Relaxed surfaces of BaCu2Sn2 (P4/nmm)

Miller indices refer to the conventional cell with roughly a = 4.6 Å, c = 11.0 Å. A slab's termination, or an adsorbate's site, needn't be the most stable one. Unless it was free, the lattice is the bulk crystal's, which may come from another functional.

A (001) slab (2 Ba, 4 Cu and 4 Sn atoms), relaxed in r2SCAN with the first 5 atoms held:
10
Lattice="4.64 0 0 0 4.64 0 0 0 25.3405" pbc="T T F"
Cu 3.48 1.16 10.545
Cu 1.16 3.48 10.545
Sn 1.16 1.16 11.842
Ba 3.48 3.48 13.19
Cu 1.16 1.16 14.572
Ba 1.16 1.16 8.041
Sn 3.48 3.48 9.248
Sn 3.48 1.16 16.073
Sn 1.16 3.48 16.073
Cu 3.48 3.48 17.17

A (112) slab (8 Ba, 16 Cu and 16 Sn atoms), relaxed in r2SCAN with the first 20 atoms held:
40
Lattice="6.562 0 0 0 12.7417 0 0 0 25.7139" pbc="T T F"
Sn 3.281 9.629 10.712
Cu 3.281 3.376 10.783
Ba 0 10.785 11.407
Sn 1.64 1.302 11.451
Sn 4.921 1.302 11.451
Ba 0 4.56 11.495
Cu 1.64 7.673 11.451
Cu 4.921 7.673 11.451
Cu 3.281 11.969 12.118
Sn 3.281 5.716 12.189
Sn 0 7.94 13.525
Cu 0 1.686 13.596
Ba 3.281 9.095 14.219
Ba 3.281 2.871 14.307
Cu 1.64 5.983 14.263
Cu 4.921 5.983 14.263
Sn 1.64 12.354 14.263
Sn 4.921 12.354 14.263
Cu 0 10.279 14.931
Sn 0 4.026 15.001
Sn 0 11.316 7.903
Ba 3.281 12.381 8.384
Cu 0 4.833 8.451
Ba 3.281 6.284 8.574
Sn 1.722 2.865 8.657
Sn 4.84 2.865 8.657
Cu 1.335 9.388 8.988
Cu 5.227 9.388 8.988
Cu 0 0.87 9.28
Sn 0 7.239 9.407
Sn 3.281 6.417 16.307
Cu 3.281 0.044 16.434
Cu 1.946 4.268 16.725
Cu 4.616 4.268 16.725
Ba 0 7.372 17.14
Sn 1.559 10.791 17.057
Sn 5.003 10.791 17.057
Ba 0 1.274 17.33
Cu 3.281 8.822 17.262
Sn 3.281 2.339 17.811

A (103) slab (8 Ba, 16 Cu and 16 Sn atoms), relaxed in r2SCAN with the first 20 atoms held:
40
Lattice="4.64 0 0 0 17.6935 0 0 0 25.8249" pbc="T T F"
Sn 3.48 2.458 10.764
Cu 1.16 11.305 10.764
Cu 3.48 17.441 11.068
Sn 1.16 8.679 11.176
Ba 1.16 14.763 11.413
Ba 3.48 6.022 11.548
Sn 3.48 12.106 11.785
Cu 1.16 3.344 11.893
Sn 1.16 0.633 12.196
Cu 3.48 9.48 12.196
Cu 1.16 7.655 13.629
Sn 3.48 16.502 13.629
Cu 3.48 13.791 13.932
Sn 1.16 5.029 14.04
Ba 1.16 11.113 14.277
Ba 3.48 2.372 14.412
Sn 3.48 8.455 14.649
Cu 1.16 17.387 14.757
Cu 3.48 5.83 15.061
Sn 1.16 14.676 15.061
Sn 3.48 6.209 7.864
Cu 1.16 14.889 8.337
Sn 1.16 12.353 8.432
Ba 1.16 0.828 8.494
Cu 3.48 3.676 8.47
Ba 3.48 9.691 8.629
Sn 3.48 15.926 8.855
Cu 1.16 7.019 9.134
Sn 1.16 4.412 9.228
Cu 3.48 13.34 9.18
Cu 1.16 3.794 16.645
Sn 3.48 12.723 16.596
Cu 3.48 10.116 16.69
Sn 1.16 1.209 16.97
Ba 1.16 7.443 17.196
Ba 3.48 16.307 17.331
Sn 3.48 4.782 17.393
Cu 1.16 13.458 17.355
Cu 3.48 2.246 17.488
Sn 1.16 10.926 17.961

A (111) slab (16 Ba, 32 Cu and 32 Sn atoms), relaxed in r2SCAN:
80
Lattice="6.562 0 0 0 22.8085 0 0 0 28.3691" pbc="T T F"
Ba 0 18.314 8.352
Cu 1.246 21.273 8.413
Cu 5.316 21.273 8.413
Ba 3.281 7.475 8.731
Sn 3.281 19.79 8.68
Cu 3.281 17.219 8.773
Cu 0 6.147 8.992
Sn 0 8.701 9.077
Sn 1.644 15.305 9.509
Sn 4.918 15.305 9.509
Sn 1.734 4.278 9.588
Sn 4.828 4.278 9.588
Ba 3.281 1.037 9.814
Ba 0 12.183 9.994
Sn 0 22.721 10.044
Sn 3.281 10.802 10.243
Cu 0 2.503 10.621
Cu 3.281 13.478 10.665
Cu 1.87 20.852 10.831
Cu 4.692 20.852 10.831
Cu 1.336 9.388 11.208
Cu 5.226 9.388 11.208
Cu 0 16.511 11.381
Cu 3.281 5.283 11.605
Ba 3.281 17.862 11.753
Sn 0 19.249 11.899
Ba 0 6.496 12.078
Sn 3.281 7.934 12.311
Sn 1.638 14.649 12.512
Sn 4.924 14.649 12.512
Sn 1.649 3.369 12.591
Sn 4.913 3.369 12.591
Sn 3.281 21.67 12.86
Sn 0 10.307 13.234
Ba 0 0.16 13.345
Ba 3.281 11.586 13.604
Cu 3.281 1.507 13.673
Cu 0 12.962 13.846
Cu 1.516 19.947 13.966
Cu 5.046 19.947 13.966
Cu 1.765 8.603 14.403
Cu 4.797 8.603 14.403
Cu 3.281 15.587 14.524
Cu 0 4.233 14.696
Ba 0 16.964 14.765
Ba 3.281 5.581 15.024
Sn 3.281 18.242 15.136
Sn 0 6.879 15.509
Sn 1.632 2.372 15.778
Sn 4.93 2.372 15.778
Sn 1.643 13.9 15.857
Sn 4.919 13.9 15.857
Sn 0 20.615 16.058
Ba 3.281 22.053 16.291
Sn 3.281 9.3 16.47
Ba 0 10.687 16.616
Cu 0 0.458 16.764
Cu 3.281 12.038 16.988
Cu 1.945 19.161 17.161
Cu 4.617 19.161 17.161
Cu 1.411 7.697 17.538
Cu 5.151 7.697 17.538
Cu 3.281 3.237 17.748
Cu 0 15.071 17.704
Sn 0 17.747 18.126
Sn 3.281 5.829 18.325
Ba 3.281 16.366 18.375
Ba 0 4.703 18.555
Sn 1.547 1.463 18.782
Sn 5.015 1.463 18.782
Sn 1.637 13.244 18.86
Sn 4.925 13.244 18.86
Sn 3.281 19.848 19.292
Cu 3.281 22.402 19.377
Cu 0 11.33 19.596
Ba 0 21.074 19.638
Sn 0 8.759 19.689
Cu 2.035 7.276 19.956
Cu 4.527 7.276 19.956
Ba 3.281 10.235 20.017

A (100) slab (6 Ba, 12 Cu and 12 Sn atoms), relaxed in r2SCAN:
30
Lattice="4.64 0 0 0 10.9221 0 0 0 27.4001" pbc="T T F"
Sn 1.16 1.357 7.714
Ba 1.16 8.398 7.81
Sn 3.48 5.526 7.878
Cu 1.16 4.019 8.022
Cu 3.48 0.209 8.263
Cu 1.16 0.018 9.971
Sn 1.16 5.568 10.129
Ba 3.48 2.74 10.16
Cu 3.48 6.946 10.226
Sn 3.48 9.662 10.388
Sn 1.16 1.286 12.358
Cu 1.16 4.09 12.417
Sn 3.48 5.52 12.59
Ba 1.16 8.291 12.607
Cu 3.48 0.015 12.764
Cu 1.16 10.907 14.636
Ba 3.48 2.632 14.793
Sn 1.16 5.402 14.81
Cu 3.48 6.832 14.983
Sn 3.48 9.636 15.042
Sn 1.16 1.26 17.012
Cu 1.16 3.976 17.174
Ba 1.16 8.182 17.24
Sn 3.48 5.354 17.271
Cu 3.48 10.904 17.429
Cu 1.16 10.713 19.137
Cu 3.48 6.904 19.378
Sn 1.16 5.396 19.523
Ba 3.48 2.524 19.59
Sn 3.48 9.565 19.686

A (101) slab (6 Ba, 12 Cu and 12 Sn atoms), relaxed in r2SCAN with the first 12 atoms held:
30
Lattice="4.64 0 0 0 11.8668 0 0 0 28.6787" pbc="T T F"
Ba 1.16 0.167 12.171
Ba 3.48 6.257 12.238
Sn 3.48 2.758 13.272
Cu 1.16 8.692 13.272
Cu 1.16 4.079 13.833
Sn 3.48 9.886 13.779
Cu 3.48 0.531 14.846
Sn 1.16 6.591 14.9
Sn 1.16 1.851 15.407
Cu 3.48 7.785 15.407
Ba 1.16 10.219 16.441
Ba 3.48 4.443 16.508
Ba 1.16 2.197 7.972
Sn 3.48 4.718 9.016
Sn 3.48 11.846 9.331
Cu 1.16 10.645 9.448
Cu 1.16 5.886 9.729
Cu 3.48 2.409 10.563
Sn 1.16 8.387 10.641
Cu 3.48 9.732 10.872
Sn 1.16 3.694 11.154
Sn 3.48 0.916 17.525
Cu 1.16 6.744 17.807
Sn 3.48 8.089 18.037
Cu 1.16 2.201 18.116
Cu 3.48 10.591 18.95
Cu 3.48 5.831 19.231
Sn 1.16 4.63 19.348
Sn 1.16 11.759 19.663
Ba 3.48 2.412 20.707

A (116) slab (14 Ba, 28 Cu and 28 Sn atoms), relaxed in r2SCAN:
70
Lattice="6.562 0 0 0 22.5129 0 0 0 26.2675" pbc="T T F"
Cu 0 20.34 8.317
Ba 0 5.229 8.41
Sn 0 8.654 8.422
Ba 0 16.694 8.387
Sn 1.818 22.163 8.386
Sn 4.744 22.163 8.386
Cu 1.253 10.903 8.695
Cu 5.309 10.903 8.695
Sn 0 13.157 8.652
Cu 0 1.398 9.152
Sn 3.281 5.884 9.789
Ba 3.281 13.811 9.769
Cu 3.281 17.413 9.835
Cu 2.033 8.152 9.862
Cu 4.529 8.152 9.862
Sn 1.69 19.449 10.022
Sn 4.872 19.449 10.022
Ba 3.281 2.44 10.059
Sn 3.281 10.419 10.179
Cu 3.281 21.498 10.669
Cu 0 14.382 11.045
Sn 0 2.983 11.196
Cu 1.358 5.186 11.445
Cu 5.204 5.186 11.445
Ba 0 10.944 11.532
Sn 0 7.446 11.573
Sn 1.603 16.494 11.593
Sn 4.959 16.494 11.593
Ba 0 22.086 11.833
Cu 0 18.635 12.1
Cu 3.281 11.571 12.619
Sn 3.281 0.275 13.039
Ba 3.281 8.079 12.969
Cu 1.751 2.43 13.134
Cu 4.811 2.43 13.134
Sn 1.671 13.686 13.134
Sn 4.891 13.686 13.134
Sn 3.281 4.584 13.228
Ba 3.281 19.294 13.299
Cu 3.281 15.801 13.648
Cu 0 8.738 14.167
Ba 0 5.286 14.435
Sn 1.603 10.879 14.674
Sn 4.959 10.879 14.674
Ba 0 16.429 14.736
Sn 0 19.926 14.694
Cu 1.358 22.186 14.823
Cu 5.204 22.186 14.823
Sn 0 1.876 15.071
Cu 0 12.99 15.223
Cu 3.281 5.874 15.598
Sn 3.281 16.954 16.088
Ba 3.281 2.42 16.208
Sn 1.69 7.923 16.245
Sn 4.872 7.923 16.245
Cu 3.281 9.96 16.433
Cu 2.033 19.221 16.406
Cu 4.529 19.221 16.406
Ba 3.281 13.562 16.498
Sn 3.281 21.488 16.479
Cu 0 3.462 17.115
Sn 0 14.215 17.615
Cu 1.253 16.47 17.572
Cu 5.309 16.47 17.572
Sn 0 18.719 17.846
Sn 1.818 5.209 17.881
Sn 4.744 5.209 17.881
Ba 0 10.679 17.881
Ba 0 22.144 17.858
Cu 0 7.032 17.95

A (105) slab (12 Ba, 24 Cu and 24 Sn atoms), relaxed in r2SCAN:
60
Lattice="4.64 0 0 0 25.6425 0 0 0 27.5034" pbc="T T F"
Ba 3.48 0.522 7.787
Sn 1.16 3.014 8.336
Sn 3.48 18.463 8.44
Cu 3.48 15.904 8.48
Cu 1.16 5.552 8.716
Cu 3.48 4.002 9.062
Sn 3.48 6.544 9.43
Sn 1.16 16.401 9.392
Ba 3.48 21.712 9.687
Sn 1.16 24.359 9.673
Ba 1.16 9.125 9.762
Cu 1.16 19.005 9.786
Cu 1.16 1.206 10.25
Sn 3.48 14.282 10.46
Cu 3.48 11.724 10.562
Cu 3.48 24.987 10.959
Sn 3.48 2.128 11.141
Sn 1.16 12.355 11.509
Ba 1.16 4.803 11.663
Cu 1.16 15.044 11.832
Cu 1.16 23.095 11.944
Cu 3.48 7.438 11.957
Sn 1.16 20.432 12.001
Ba 3.48 17.561 12.051
Sn 3.48 10.071 12.484
Sn 3.48 23.372 13.178
Sn 1.16 8.047 13.291
Cu 3.48 20.64 13.32
Ba 1.16 0.48 13.431
Cu 3.48 3.178 13.728
Cu 1.16 10.778 13.776
Ba 3.48 13.476 14.073
Sn 3.48 5.909 14.213
Cu 1.16 18.959 14.184
Sn 1.16 16.227 14.325
Sn 1.16 3.886 15.019
Cu 1.16 6.518 15.547
Sn 3.48 19.166 15.502
Ba 1.16 22.037 15.452
Cu 3.48 16.504 15.56
Cu 3.48 24.554 15.671
Ba 3.48 9.154 15.841
Sn 3.48 1.602 15.995
Sn 1.16 11.829 16.363
Cu 1.16 14.612 16.544
Cu 1.16 2.232 16.942
Sn 1.16 25.317 17.043
Cu 3.48 12.75 17.253
Ba 3.48 4.831 17.742
Cu 3.48 20.594 17.718
Sn 3.48 15.24 17.83
Ba 1.16 17.887 17.817
Sn 1.16 7.412 18.073
Sn 3.48 23.197 18.112
Cu 1.16 9.955 18.441
Cu 3.48 8.404 18.788
Cu 1.16 23.695 19.024
Sn 1.16 21.136 19.063
Sn 3.48 10.942 19.167
Ba 1.16 13.434 19.717

A (101) slab (12 Ba, 24 Cu and 24 Sn atoms), relaxed in r2SCAN:
60
Lattice="9.2801 0 0 0 11.8668 0 0 0 28.6787" pbc="T T F"
Ba 1.154 2.265 7.952
Ba 3.49 8.266 8.161
Sn 3.491 4.745 9.023
Sn 8.116 4.79 9.107
Sn 3.498 0.02 9.289
Sn 8.069 0.079 9.334
Cu 1.125 10.674 9.41
Cu 5.799 10.627 9.464
Cu 1.203 6.026 9.783
Cu 5.769 5.987 9.778
Cu 3.446 2.453 10.517
Cu 8.15 2.454 10.584
Sn 5.843 8.418 10.794
Sn 1.127 8.485 10.792
Cu 8.098 9.807 10.787
Cu 3.518 9.811 10.924
Sn 5.805 3.685 11.007
Sn 1.152 3.785 11.146
Ba 1.177 0.283 12.144
Ba 5.783 0.28 12.131
Ba 3.48 6.304 12.319
Ba 8.121 6.286 12.357
Sn 3.493 2.777 13.289
Sn 8.105 2.769 13.304
Cu 1.144 8.607 13.49
Cu 5.82 8.627 13.463
Sn 3.487 9.928 13.617
Sn 8.115 9.948 13.57
Cu 1.165 4.069 13.836
Cu 5.793 4.082 13.81
Cu 8.115 0.54 14.842
Cu 3.487 0.528 14.869
Sn 1.165 6.529 15.109
Sn 5.793 6.548 15.062
Cu 3.46 7.85 15.216
Cu 8.136 7.87 15.188
Sn 1.175 1.841 15.375
Sn 5.787 1.832 15.39
Ba 1.16 10.191 16.322
Ba 5.8 10.172 16.36
Ba 3.497 4.33 16.548
Ba 8.103 4.326 16.535
Sn 8.128 0.824 17.533
Sn 3.475 0.924 17.672
Cu 5.762 6.665 17.754
Cu 1.182 6.669 17.892
Sn 8.153 7.992 17.887
Sn 3.437 8.058 17.885
Cu 1.13 2.156 18.094
Cu 5.834 2.156 18.162
Cu 3.511 10.49 18.901
Cu 8.077 10.451 18.896
Cu 3.481 5.85 19.215
Sn 1.211 4.53 19.345
Cu 8.155 5.803 19.269
Sn 5.782 4.589 19.39
Sn 1.164 11.687 19.571
Sn 5.789 11.732 19.656
Ba 5.79 8.211 20.518
Ba 8.126 2.345 20.727

A (101) slab (20 Ba, 40 Cu and 40 Sn atoms), relaxed in r2SCAN:
100
Lattice="9.2801 0 0 0 11.8668 0 0 0 37.22" pbc="T T F"
Ba 1.153 2.319 7.963
Ba 3.5 8.341 8.168
Sn 3.505 4.805 9.011
Sn 8.106 4.858 9.093
Sn 3.498 0.079 9.324
Sn 8.068 0.139 9.371
Cu 1.125 10.747 9.414
Cu 5.8 10.696 9.483
Cu 1.208 6.078 9.778
Cu 5.771 6.051 9.771
Cu 3.448 2.527 10.518
Cu 8.144 2.532 10.575
Sn 5.841 8.487 10.805
Sn 1.127 8.554 10.787
Cu 8.1 9.874 10.833
Sn 5.805 3.752 11.014
Cu 3.511 9.863 10.957
Sn 1.148 3.841 11.148
Ba 5.782 0.346 12.158
Ba 1.174 0.355 12.167
Ba 3.477 6.379 12.313
Ba 8.122 6.368 12.341
Sn 3.492 2.864 13.291
Sn 8.106 2.854 13.305
Cu 1.146 8.709 13.484
Cu 5.812 8.715 13.467
Sn 8.118 10.025 13.617
Sn 3.479 10.004 13.653
Cu 1.162 4.148 13.844
Cu 5.796 4.162 13.813
Cu 3.482 0.611 14.834
Cu 8.119 0.618 14.839
Sn 1.159 6.614 15.042
Sn 5.798 6.633 15.041
Cu 8.128 7.941 15.227
Cu 3.468 7.922 15.256
Sn 1.162 1.92 15.412
Sn 5.798 1.925 15.41
Ba 1.159 10.281 16.416
Ba 5.801 10.283 16.417
Ba 3.48 4.468 16.549
Ba 8.118 4.47 16.55
Sn 3.477 0.956 17.539
Sn 8.121 0.951 17.544
Cu 1.17 6.816 17.726
Cu 5.791 6.813 17.735
Sn 3.482 8.136 17.931
Sn 8.119 8.122 17.917
Cu 1.158 2.269 18.11
Cu 5.8 2.262 18.111
Cu 3.48 10.586 19.109
Cu 8.122 10.579 19.11
Sn 1.161 4.726 19.303
Sn 5.798 4.712 19.289
Cu 3.489 6.035 19.485
Cu 8.11 6.032 19.494
Sn 1.159 0.03 19.676
Sn 5.803 0.025 19.681
Ba 1.162 8.378 20.67
Ba 5.8 8.38 20.671
Ba 3.479 2.565 20.803
Ba 8.121 2.567 20.804
Sn 3.482 10.923 21.81
Sn 8.118 10.928 21.808
Cu 1.152 4.907 21.993
Cu 5.812 4.926 21.964
Sn 3.482 6.215 22.179
Sn 8.121 6.234 22.178
Cu 1.161 0.364 22.381
Cu 5.798 0.37 22.386
Cu 3.484 8.686 23.407
Cu 8.118 8.7 23.376
Sn 1.162 2.823 23.603
Sn 5.801 2.844 23.567
Cu 8.134 4.139 23.736
Cu 3.469 4.133 23.753
Sn 1.174 9.994 23.915
Sn 5.788 9.984 23.929
Ba 1.158 6.48 24.879
Ba 5.803 6.469 24.907
Ba 3.498 0.635 25.062
Ba 8.106 0.626 25.053
Sn 8.132 9.007 26.072
Sn 3.476 9.096 26.206
Cu 5.769 2.985 26.263
Cu 1.18 2.974 26.387
Sn 8.153 4.294 26.433
Sn 3.439 4.361 26.415
Cu 1.136 10.316 26.645
Cu 5.832 10.321 26.702
Cu 3.509 6.797 27.449
Cu 8.072 6.77 27.442
Cu 3.48 2.152 27.737
Sn 1.212 0.843 27.849
Cu 8.155 2.101 27.806
Sn 5.782 0.902 27.896
Sn 1.174 7.99 28.127
Sn 5.775 8.042 28.209
Ba 5.78 4.507 29.052
Ba 8.127 10.529 29.257

A (215) slab (14 Ba, 28 Cu and 28 Sn atoms), relaxed in r2SCAN with the first 30 atoms held:
70
Lattice="10.3754 0 0 0 15.0646 0 0 0 25.5791" pbc="T T F"
Cu 2.594 5.359 10.909
Sn 7.782 12.892 10.909
Sn 4.669 3.704 11.05
Cu 9.857 11.137 11.145
Ba 1.556 2.013 11.226
Ba 6.744 9.421 11.344
Cu 8.819 0.296 11.425
Sn 3.631 7.729 11.52
Cu 5.706 6.074 11.661
Sn 0.519 13.606 11.661
Cu 8.819 6.789 12.413
Sn 3.631 14.321 12.413
Sn 0.519 5.134 12.554
Cu 5.706 12.566 12.649
Ba 7.782 3.442 12.731
Ba 2.594 10.85 12.848
Cu 4.669 1.725 12.93
Sn 9.857 9.158 13.025
Cu 1.556 7.503 13.166
Sn 6.744 15.035 13.166
Sn 9.857 0.685 13.918
Cu 4.669 8.218 13.918
Sn 6.744 6.563 14.059
Ba 3.631 4.871 14.235
Cu 1.556 13.995 14.154
Cu 0.519 3.155 14.434
Ba 8.819 12.279 14.353
Sn 5.706 10.587 14.529
Sn 2.594 1.4 14.67
Cu 7.782 8.932 14.67
Sn 2.541 0.82 8.044
Sn 5.437 9.991 7.969
Ba 9.887 14.155 8.112
Cu 0.663 2.561 8.317
Ba 4.72 6.388 8.354
Cu 7.555 8.503 8.538
Sn 1.399 4.976 8.632
Sn 8.867 10.752 8.572
Cu 6.727 12.152 8.671
Cu 3.206 3.164 8.931
Sn 1.567 11.492 9.37
Sn 8.769 2.15 9.49
Ba 5.662 0.572 9.592
Ba 0.539 8.076 9.748
Cu 6.971 3.996 9.823
Cu 3.554 9.744 9.789
Cu 2.536 13.951 9.873
Cu 9.644 4.54 10.025
Sn 7.831 6.404 10.027
Sn 4.582 12.203 10.074
Sn 5.793 2.089 15.505
Sn 2.544 7.888 15.553
Cu 0.731 9.752 15.554
Cu 7.839 0.34 15.706
Cu 6.822 4.548 15.79
Ba 9.836 6.215 15.831
Cu 3.404 10.295 15.756
Ba 4.713 13.72 15.988
Sn 1.606 12.142 16.089
Sn 8.808 2.8 16.209
Cu 7.169 11.127 16.648
Cu 3.649 2.139 16.908
Sn 8.976 9.316 16.947
Sn 1.508 3.54 17.008
Cu 2.82 5.788 17.041
Ba 5.656 7.904 17.225
Cu 9.713 11.731 17.262
Ba 0.488 0.137 17.467
Sn 7.835 13.472 17.535
Sn 4.939 4.301 17.611

A (111) slab (8 Ba, 16 Cu and 16 Sn atoms), relaxed in r2SCAN with the first 15 atoms held:
40
Lattice="6.562 0 0 3.281 11.4043 0 0 0 27.9564" pbc="T T F"
Sn 3.281 7.802 11.828
Sn 1.64 3.342 12.201
Sn 4.921 3.342 12.201
Sn 6.562 10.287 12.574
Ba 6.562 0.173 12.962
Cu 3.281 1.497 13.359
Cu 4.921 8.572 13.772
Cu 8.202 8.572 13.772
Cu 6.562 4.244 14.185
Ba 3.281 5.567 14.582
Sn 6.562 6.858 14.97
Sn 1.64 2.398 15.343
Sn 4.921 2.398 15.343
Sn 3.281 9.343 15.716
Ba 6.562 10.634 16.104
Ba 3.281 7.414 8.242
Cu 6.562 6.021 8.493
Sn 6.562 8.598 8.631
Sn 1.723 4.142 9.168
Sn 4.839 4.142 9.168
Ba 3.281 0.894 9.529
Sn 3.281 10.976 9.636
Cu 6.562 2.297 10.203
Cu 5.09 9.394 10.625
Cu 8.034 9.394 10.625
Cu 3.281 5.19 11.151
Ba 6.562 6.47 11.544
Cu 6.562 0.539 16.395
Cu 5.095 7.719 16.977
Cu 8.029 7.719 16.977
Cu 3.281 3.349 17.26
Sn 3.281 5.89 17.824
Ba 6.562 4.818 18.051
Sn 1.564 1.652 18.355
Sn 4.998 1.652 18.355
Sn 6.562 8.684 19.13
Cu 6.562 11.244 19.12
Cu 4.54 7.233 19.5
Cu 8.584 7.233 19.5
Ba 3.281 10.099 19.473

A (104) slab (10 Ba, 20 Cu and 20 Sn atoms), relaxed in r2SCAN with the first 15 atoms held:
50
Lattice="4.64 0 0 0 21.5353 0 0 0 27.6261" pbc="T T F"
Sn 3.48 7.197 12.607
Ba 1.16 9.88 12.592
Cu 3.48 12.58 12.607
Cu 3.48 4.54 12.666
Sn 3.48 15.307 12.666
Cu 1.16 2.54 13.843
Sn 1.16 13.308 13.843
Cu 1.16 16.035 13.902
Ba 3.48 18.735 13.917
Sn 1.16 21.418 13.902
Ba 1.16 5.881 14.946
Cu 3.48 0.541 15.019
Sn 3.48 3.198 14.961
Cu 3.48 8.581 14.96
Sn 3.48 11.308 15.019
Sn 3.48 1.816 7.984
Cu 3.48 20.787 8.144
Sn 1.16 21.313 9.04
Ba 3.48 5.145 9.166
Cu 1.16 2.394 9.298
Sn 1.16 7.757 9.554
Cu 1.16 10.314 9.595
Cu 3.48 8.777 10.202
Sn 3.48 11.36 10.193
Ba 1.16 13.957 10.186
Sn 3.48 19.254 10.209
Cu 3.48 16.712 10.545
Sn 1.16 17.405 11.445
Sn 1.16 3.769 11.517
Cu 1.16 20.091 11.528
Ba 3.48 1.132 11.631
Cu 1.16 6.298 11.707
Sn 1.16 9.384 16.116
Ba 3.48 14.702 16.176
Cu 1.16 12.048 16.266
Cu 1.16 20.068 16.266
Sn 1.16 17.363 16.372
Cu 3.48 4.629 17.189
Cu 3.48 18.372 17.164
Ba 1.16 1.983 17.317
Sn 3.48 7.215 17.437
Sn 3.48 20.914 17.366
Cu 1.16 7.898 18.242
Sn 1.16 5.314 18.587
Sn 1.16 13.239 18.642
Ba 3.48 10.645 18.654
Cu 1.16 15.801 18.688
Cu 3.48 14.293 19.218
Sn 3.48 16.846 19.309
Ba 1.16 19.372 19.525
